Relaxed structures: Pb(001) on MoC(10−10) (tungsten carbide structure)

The metal film is strained to fit the substrate, and the learned potential PET-MAD placed it. DFT then relaxed the substrate's upper half and the film's two nearest planes, with the rest of the film rigid.

The interface (52 C, 52 Mo and 36 Pb atoms), relaxed in r2SCAN+rVV10:
140
Lattice="5.8119 -8.4446 0 8.7179 5.6298 0 0 0 29.5213" pbc="T T F"
C 5.816 -5.629 5.5
C 8.722 -5.629 5.5
C 2.91 -2.814 5.5
C 5.816 -2.814 5.5
C 8.722 -2.814 5.5
C 11.628 -2.814 5.5
C 0.004 0.001 5.5
C 2.91 0.001 5.5
C 5.816 0.001 5.5
C 8.722 0.001 5.5
C 11.628 0.001 5.5
C 5.816 2.816 5.5
C 8.722 2.816 5.5
Mo 7.27 -7.036 5.885
Mo 4.364 -4.221 5.885
Mo 7.27 -4.221 5.885
Mo 10.175 -4.221 5.885
Mo 1.458 -1.406 5.885
Mo 4.364 -1.406 5.885
Mo 7.27 -1.406 5.885
Mo 10.175 -1.406 5.885
Mo 13.082 -1.406 5.885
Mo 4.364 1.409 5.885
Mo 7.27 1.409 5.885
Mo 10.175 1.409 5.885
Mo 7.27 4.223 5.885
Mo 5.812 -5.63 8.004
Mo 8.718 -5.63 8.004
Mo 2.906 -2.815 8.004
Mo 5.812 -2.815 8.004
Mo 8.718 -2.815 8.004
Mo 11.624 -2.815 8.004
Mo 0 0 8.004
Mo 2.906 0 8.004
Mo 5.812 0 8.004
Mo 8.718 0 8.004
Mo 11.624 0 8.004
Mo 5.812 2.814 8.004
Mo 8.718 2.814 8.004
C 7.265 -7.037 8.832
C 4.359 -4.222 8.832
C 7.265 -4.222 8.832
C 10.171 -4.222 8.832
C 1.453 -1.408 8.832
C 4.359 -1.408 8.832
C 7.265 -1.407 8.832
C 10.171 -1.407 8.832
C 13.077 -1.407 8.832
C 4.359 1.407 8.832
C 7.265 1.407 8.832
C 10.171 1.407 8.832
C 7.265 4.222 8.832
Mo 4.358 -5.63 10.518
Mo 7.266 -5.63 10.523
Mo 4.358 -2.814 10.525
Mo 7.266 -2.814 10.525
Mo 10.17 -2.817 10.526
Mo 13.076 -2.815 10.526
Mo 1.452 -0.002 10.526
Mo 4.358 0 10.528
Mo 7.263 -0.001 10.523
Mo 10.17 -0.001 10.522
Mo 4.358 2.815 10.523
Mo 7.263 2.815 10.526
Mo 10.17 2.815 10.523
C 5.811 -4.223 11.35
C 5.81 -7.039 11.353
C 2.905 -4.222 11.352
C 8.717 -4.222 11.362
C 11.621 -4.223 11.363
C 2.906 -1.407 11.364
C 5.812 -1.407 11.362
C 8.716 -1.411 11.359
C 11.622 -1.41 11.355
C 2.905 1.407 11.356
C 5.812 1.406 11.357
C 8.718 1.407 11.353
C 8.718 4.223 11.361
Mo 5.798 -5.626 13.018
Mo 8.715 -5.632 13.031
Mo 2.903 -2.816 13.04
Mo 5.813 -2.819 13.035
Mo 8.716 -2.813 13.046
Mo 11.616 -2.813 13.038
Mo 0 0.001 13.042
Mo 2.907 0.001 13.039
Mo 5.818 -0.007 13.04
Mo 8.711 0 13.028
Mo 11.628 0 13.03
Mo 5.808 2.813 13.037
Mo 8.727 2.81 13.031
C 7.263 -7.023 13.718
C 4.357 -4.204 13.719
C 7.259 -4.246 13.715
C 10.166 -4.212 13.741
C 1.448 -1.406 13.749
C 7.269 -1.417 13.748
C 10.174 -1.375 13.723
C 13.081 -1.424 13.73
C 4.358 1.389 13.714
C 7.261 1.425 13.721
C 10.171 1.383 13.727
C 7.259 4.209 13.746
C 4.358 -1.422 13.755
Pb 6.939 -5.74 15.811
Pb 10.173 0.092 15.839
Pb 7.466 2.628 15.845
Pb 4.265 -3.169 15.906
Pb 12.807 -2.317 15.935
Pb 4.584 0.562 15.932
Pb 1.577 -0.9 16.036
Pb 9.858 -4.218 16.055
Pb 7.305 -1.789 16.084
Pb 12.456 -0.122 18.487
Pb 7.665 0.524 18.637
Pb 2.819 1.65 18.642
Pb 10.406 2.504 18.576
Pb 9.715 -2.142 18.796
Pb 5.742 3.338 18.793
Pb 6.637 -4.053 18.88
Pb 8.58 5.449 18.895
Pb 4.67 -1.24 18.957
Pb 6.182 -6.386 21.32
Pb 9.088 -4.509 21.32
Pb 4.244 -3.571 21.32
Pb 11.994 -2.633 21.32
Pb 7.15 -1.694 21.32
Pb 2.307 -0.756 21.32
Pb 10.056 0.182 21.32
Pb 5.213 1.12 21.32
Pb 8.119 2.997 21.32
Pb 6.666 -4.04 23.797
Pb 9.572 -2.164 23.797
Pb 4.729 -1.225 23.797
Pb 12.478 -0.287 23.797
Pb 7.635 0.651 23.797
Pb 2.792 1.59 23.797
Pb 10.541 2.528 23.797
Pb 5.697 3.466 23.797
Pb 8.603 5.343 23.797

The substrate's slab alone (52 C and 52 Mo atoms), relaxed in r2SCAN+rVV10:
104
Lattice="5.8119 -8.4446 0 8.7179 5.6298 0 0 0 29.5213" pbc="T T F"
C 5.816 -5.629 5.5
C 8.722 -5.629 5.5
C 2.91 -2.814 5.5
C 5.816 -2.814 5.5
C 8.722 -2.814 5.5
C 11.628 -2.814 5.5
C 0.004 0.001 5.5
C 2.91 0.001 5.5
C 5.816 0.001 5.5
C 8.722 0.001 5.5
C 11.628 0.001 5.5
C 5.816 2.816 5.5
C 8.722 2.816 5.5
Mo 7.27 -7.036 5.885
Mo 4.364 -4.221 5.885
Mo 7.27 -4.221 5.885
Mo 10.175 -4.221 5.885
Mo 1.458 -1.406 5.885
Mo 4.364 -1.406 5.885
Mo 7.27 -1.406 5.885
Mo 10.175 -1.406 5.885
Mo 13.082 -1.406 5.885
Mo 4.364 1.409 5.885
Mo 7.27 1.409 5.885
Mo 10.175 1.409 5.885
Mo 7.27 4.223 5.885
Mo 5.812 -5.63 8.004
Mo 8.718 -5.63 8.004
Mo 2.906 -2.815 8.004
Mo 5.812 -2.815 8.004
Mo 8.718 -2.815 8.004
Mo 11.624 -2.815 8.004
Mo 0 0 8.004
Mo 2.906 0 8.004
Mo 5.812 0 8.004
Mo 8.718 0 8.004
Mo 11.624 0 8.004
Mo 5.812 2.814 8.004
Mo 8.718 2.814 8.004
C 7.265 -7.037 8.832
C 4.359 -4.222 8.832
C 7.265 -4.222 8.832
C 10.171 -4.222 8.832
C 1.453 -1.408 8.832
C 4.359 -1.408 8.832
C 7.265 -1.407 8.832
C 10.171 -1.407 8.832
C 13.077 -1.407 8.832
C 4.359 1.407 8.832
C 7.265 1.407 8.832
C 10.171 1.407 8.832
C 7.265 4.222 8.832
Mo 4.359 -5.631 10.523
Mo 7.265 -5.631 10.523
Mo 4.359 -2.816 10.523
Mo 7.265 -2.816 10.523
Mo 10.171 -2.816 10.523
Mo 13.076 -2.816 10.523
Mo 1.453 -0.001 10.523
Mo 4.359 -0.001 10.523
Mo 7.265 -0.001 10.523
Mo 10.171 -0.001 10.523
Mo 4.359 2.814 10.523
Mo 7.265 2.814 10.523
Mo 10.171 2.814 10.523
C 5.812 -7.038 11.347
C 2.906 -4.223 11.347
C 5.812 -4.223 11.347
C 8.717 -4.223 11.347
C 11.623 -4.223 11.347
C 2.906 -1.409 11.347
C 5.812 -1.409 11.347
C 8.717 -1.409 11.347
C 11.623 -1.408 11.347
C 2.906 1.406 11.347
C 5.812 1.406 11.347
C 8.717 1.406 11.347
C 8.717 4.221 11.347
Mo 5.811 -5.632 13.06
Mo 8.717 -5.632 13.06
Mo 2.905 -2.817 13.06
Mo 5.811 -2.817 13.06
Mo 8.717 -2.817 13.06
Mo 11.623 -2.817 13.06
Mo 2.905 -0.002 13.06
Mo 5.811 -0.002 13.06
Mo 8.717 -0.002 13.06
Mo 11.623 -0.002 13.06
Mo 5.811 2.813 13.06
Mo 8.717 2.813 13.06
Mo 8.717 5.628 13.06
C 7.264 -7.039 13.652
C 4.358 -4.224 13.652
C 7.264 -4.224 13.652
C 10.17 -4.224 13.652
C 1.452 -1.409 13.652
C 4.358 -1.409 13.652
C 7.264 -1.409 13.652
C 10.17 -1.409 13.652
C 13.076 -1.409 13.652
C 4.358 1.406 13.652
C 7.264 1.406 13.652
C 10.17 1.406 13.652
C 7.264 4.221 13.652

The strained film alone (36 Pb atoms), relaxed in r2SCAN+rVV10:
36
Lattice="5.8119 -8.4446 0 8.7179 5.6298 0 0 0 29.5213" pbc="T T F"
Pb 6.113 -6.186 15.871
Pb 9.019 -4.309 15.871
Pb 4.175 -3.371 15.871
Pb 11.925 -2.432 15.871
Pb 7.081 -1.494 15.871
Pb 2.238 -0.556 15.871
Pb 9.987 0.382 15.871
Pb 5.144 1.321 15.871
Pb 8.05 3.197 15.871
Pb 8.534 -6.655 18.197
Pb 11.44 -4.778 18.197
Pb 6.597 -3.84 18.197
Pb 14.346 -2.901 18.197
Pb 9.503 -1.963 18.197
Pb 4.659 -1.025 18.197
Pb 12.408 -0.086 18.197
Pb 7.565 0.852 18.197
Pb 10.471 2.728 18.197
Pb 6.113 -6.183 20.892
Pb 9.019 -4.307 20.892
Pb 4.176 -3.368 20.892
Pb 11.925 -2.43 20.892
Pb 7.082 -1.492 20.892
Pb 2.238 -0.554 20.892
Pb 9.988 0.385 20.892
Pb 5.144 1.323 20.892
Pb 8.05 3.2 20.892
Pb 8.535 -6.652 23.369
Pb 11.441 -4.776 23.369
Pb 6.597 -3.838 23.369
Pb 14.347 -2.899 23.369
Pb 9.503 -1.961 23.369
Pb 4.66 -1.023 23.369
Pb 12.409 -0.084 23.369
Pb 7.566 0.854 23.369
Pb 10.472 2.731 23.369
